Relaxed structures: Fm-3m Rh(100) on Fd-3m C(100)

8 cells of Rh(100) on 9 of C(100), with [010] along [011]; the film is strained by −0.5% and −0.5% in the plane and +0.5% along its normal. The learned potential PET-MAD placed the film on the substrate, for up to three pairs of terminations. DFT then relaxed up to 6 Å on each side of the interface, with the rest of the substrate held and the rest of the film rigid, and the same atoms of each slab alone.

The interface (C144H18Rh56), relaxed in r2SCAN+rVV10:
218
Lattice="7.5494 0 0 0 7.5494 0 0 0 40.96" pbc="T T F"
H 2.271 1.26 6.804
H 4.787 1.26 6.804
H 7.304 1.26 6.804
H 2.271 3.776 6.804
H 4.787 3.776 6.804
H 7.304 3.776 6.804
H 2.271 6.293 6.804
H 4.787 6.293 6.804
H 7.304 6.293 6.804
H 1.154 1.255 7.569
H 3.671 1.255 7.569
H 6.187 1.255 7.569
H 1.154 3.772 7.569
H 3.671 3.772 7.569
H 6.187 3.772 7.569
H 1.154 6.288 7.569
H 3.671 6.288 7.569
H 6.187 6.288 7.569
C 0.148 1.259 7.821
C 2.665 1.259 7.821
C 5.181 1.259 7.821
C 0.148 3.775 7.821
C 2.665 3.775 7.821
C 5.181 3.775 7.821
C 0.148 6.292 7.821
C 2.665 6.292 7.821
C 5.181 6.292 7.821
C 2.511 0.001 8.656
C 5.028 0.001 8.656
C 7.544 0.001 8.656
C 2.511 2.517 8.656
C 5.028 2.517 8.656
C 7.544 2.517 8.656
C 2.511 5.034 8.656
C 5.028 5.034 8.656
C 7.544 5.034 8.656
C 1.256 0 9.555
C 3.773 0 9.555
C 6.289 0 9.555
C 1.256 2.517 9.555
C 3.773 2.517 9.555
C 6.289 2.517 9.555
C 1.256 5.033 9.555
C 3.773 5.033 9.555
C 6.289 5.033 9.555
C 1.259 1.258 10.438
C 3.775 1.258 10.438
C 6.292 1.258 10.438
C 1.259 3.775 10.438
C 3.775 3.775 10.438
C 6.292 3.775 10.438
C 1.259 6.291 10.438
C 3.775 6.291 10.438
C 6.292 6.291 10.438
C 0 1.258 11.326
C 2.516 1.258 11.326
C 5.033 1.258 11.326
C 0 3.774 11.326
C 2.516 3.774 11.326
C 5.033 3.774 11.326
C 0 6.291 11.326
C 2.516 6.291 11.326
C 5.033 6.291 11.326
C 0 0 12.212
C 2.517 0 12.212
C 5.033 0 12.212
C 0 2.517 12.212
C 2.517 2.517 12.212
C 5.033 2.517 12.212
C 0 5.033 12.212
C 2.517 5.033 12.212
C 5.033 5.033 12.212
C 1.258 0 13.102
C 3.775 0 13.102
C 6.291 0 13.102
C 1.258 2.517 13.102
C 3.775 2.517 13.102
C 6.291 2.517 13.102
C 1.258 5.033 13.102
C 3.775 5.033 13.102
C 6.291 5.033 13.102
C 1.258 1.258 13.992
C 3.775 1.258 13.992
C 6.291 1.258 13.992
C 1.258 3.775 13.992
C 3.775 3.775 13.992
C 6.291 3.775 13.992
C 1.258 6.291 13.992
C 3.775 6.291 13.992
C 6.291 6.291 13.992
C 0 1.258 14.881
C 2.517 1.258 14.881
C 5.033 1.258 14.881
C 0 3.775 14.881
C 2.517 3.775 14.881
C 5.033 3.775 14.881
C 0 6.291 14.881
C 2.517 6.291 14.881
C 5.033 6.291 14.881
C 0 0 15.771
C 2.517 0 15.771
C 5.033 0 15.771
C 0 2.517 15.771
C 2.517 2.517 15.771
C 5.033 2.517 15.771
C 0 5.033 15.771
C 2.517 5.033 15.771
C 5.033 5.033 15.771
C 1.258 0 16.661
C 3.775 0 16.661
C 6.291 0 16.661
C 1.258 2.517 16.661
C 3.775 2.517 16.661
C 6.291 2.517 16.661
C 1.258 5.033 16.661
C 3.775 5.033 16.661
C 6.291 5.033 16.661
C 3.767 1.258 17.538
C 6.303 1.258 17.536
C 3.763 3.778 17.54
C 6.297 3.776 17.534
C 3.764 6.288 17.54
C 6.297 6.29 17.534
C 1.264 1.258 17.578
C 1.259 3.775 17.577
C 1.259 6.291 17.577
C 5.036 1.258 18.367
C 5.028 3.781 18.37
C 5.028 6.285 18.37
C 0.005 1.258 18.477
C 2.528 1.258 18.49
C 2.521 3.779 18.493
C 7.542 3.775 18.466
C 2.522 6.287 18.492
C 7.542 6.291 18.467
C 5.037 2.527 19.198
C 5.021 5.034 19.225
C 5.038 7.539 19.198
C 2.554 2.523 19.402
C 7.531 2.521 19.379
C 2.523 5.033 19.422
C 7.505 5.032 19.36
C 2.554 7.542 19.403
C 7.532 7.546 19.379
C 3.889 2.523 20.206
C 6.212 2.523 20.175
C 3.861 5.032 20.247
C 6.199 5.034 20.183
C 3.889 7.544 20.206
C 6.213 7.544 20.175
C 1.273 2.529 20.338
C 1.183 5.033 20.308
C 1.273 7.537 20.338
C 5.818 1.258 20.922
C 4.309 1.259 20.97
C 4.248 3.766 21.034
C 5.884 3.781 21.003
C 4.248 6.3 21.033
C 5.883 6.286 21.003
C 1.284 1.258 21.127
C 1.138 3.796 21.206
C 1.138 6.269 21.206
Rh 7.189 3.248 22.597
Rh 7.189 6.816 22.598
Rh 3.378 3.143 22.812
Rh 3.378 6.921 22.812
Rh 5.303 1.258 22.87
Rh 1.584 5.032 22.852
Rh 1.467 1.258 22.969
Rh 5.272 5.032 22.975
Rh 5.27 3.141 24.739
Rh 7.172 5.032 24.743
Rh 5.27 6.924 24.739
Rh 3.372 1.258 24.773
Rh 7.138 1.258 24.754
Rh 1.477 3.154 24.766
Rh 3.362 5.032 24.755
Rh 1.477 6.91 24.766
Rh 5.265 1.258 26.649
Rh 7.142 3.144 26.623
Rh 3.378 3.152 26.648
Rh 1.477 5.032 26.627
Rh 5.27 5.032 26.605
Rh 3.378 6.912 26.648
Rh 7.142 6.92 26.623
Rh 1.493 1.258 26.682
Rh 3.372 1.258 28.535
Rh 7.146 1.258 28.535
Rh 1.484 3.145 28.535
Rh 5.259 3.145 28.535
Rh 3.372 5.032 28.535
Rh 7.146 5.032 28.535
Rh 1.484 6.919 28.535
Rh 5.259 6.919 28.535
Rh 1.484 1.258 30.437
Rh 5.258 1.258 30.437
Rh 3.371 3.145 30.437
Rh 7.146 3.145 30.437
Rh 1.484 5.032 30.437
Rh 5.258 5.032 30.437
Rh 3.371 6.92 30.437
Rh 7.146 6.92 30.437
Rh 3.371 1.256 32.338
Rh 7.146 1.256 32.338
Rh 1.484 3.143 32.338
Rh 5.258 3.143 32.338
Rh 3.371 5.031 32.338
Rh 7.146 5.031 32.338
Rh 1.484 6.918 32.338
Rh 5.258 6.918 32.338
Rh 1.486 1.257 34.159
Rh 5.261 1.257 34.159
Rh 3.374 3.144 34.159
Rh 7.148 3.144 34.159
Rh 1.486 5.031 34.159
Rh 5.261 5.031 34.159
Rh 3.374 6.919 34.159
Rh 7.148 6.919 34.159

The strained slab of Fm-3m Rh(100) alone (Rh56), relaxed in r2SCAN+rVV10:
56
Lattice="7.5494 0 0 0 7.5494 0 0 0 25.6" pbc="T T F"
Rh 1.554 1.255 7.163
Rh 5.329 1.255 7.163
Rh 3.442 3.142 7.163
Rh 7.216 3.142 7.163
Rh 1.554 5.03 7.163
Rh 5.329 5.03 7.163
Rh 3.442 6.917 7.163
Rh 7.216 6.917 7.163
Rh 3.441 1.255 8.997
Rh 7.216 1.255 8.997
Rh 1.554 3.143 8.997
Rh 5.329 3.143 8.997
Rh 3.441 5.03 8.997
Rh 7.216 5.03 8.997
Rh 1.554 6.917 8.997
Rh 5.329 6.917 8.997
Rh 1.554 1.255 10.903
Rh 5.329 1.255 10.903
Rh 3.442 3.143 10.903
Rh 7.216 3.143 10.903
Rh 1.554 5.03 10.903
Rh 5.329 5.03 10.903
Rh 3.442 6.917 10.903
Rh 7.216 6.917 10.903
Rh 3.442 1.255 12.8
Rh 7.216 1.255 12.8
Rh 1.554 3.143 12.8
Rh 5.329 3.143 12.8
Rh 3.442 5.03 12.8
Rh 7.216 5.03 12.8
Rh 1.554 6.917 12.8
Rh 5.329 6.917 12.8
Rh 1.554 1.255 14.702
Rh 5.328 1.255 14.702
Rh 3.441 3.143 14.702
Rh 7.216 3.143 14.702
Rh 1.554 5.03 14.702
Rh 5.328 5.03 14.702
Rh 3.441 6.917 14.702
Rh 7.216 6.917 14.702
Rh 3.441 1.254 16.602
Rh 7.216 1.254 16.602
Rh 1.554 3.141 16.602
Rh 5.328 3.141 16.602
Rh 3.441 5.029 16.602
Rh 7.216 5.029 16.602
Rh 1.554 6.916 16.602
Rh 5.328 6.916 16.602
Rh 1.556 1.255 18.423
Rh 5.331 1.255 18.423
Rh 3.443 3.142 18.423
Rh 7.218 3.142 18.423
Rh 1.556 5.029 18.423
Rh 5.331 5.029 18.423
Rh 3.443 6.917 18.423
Rh 7.218 6.917 18.423
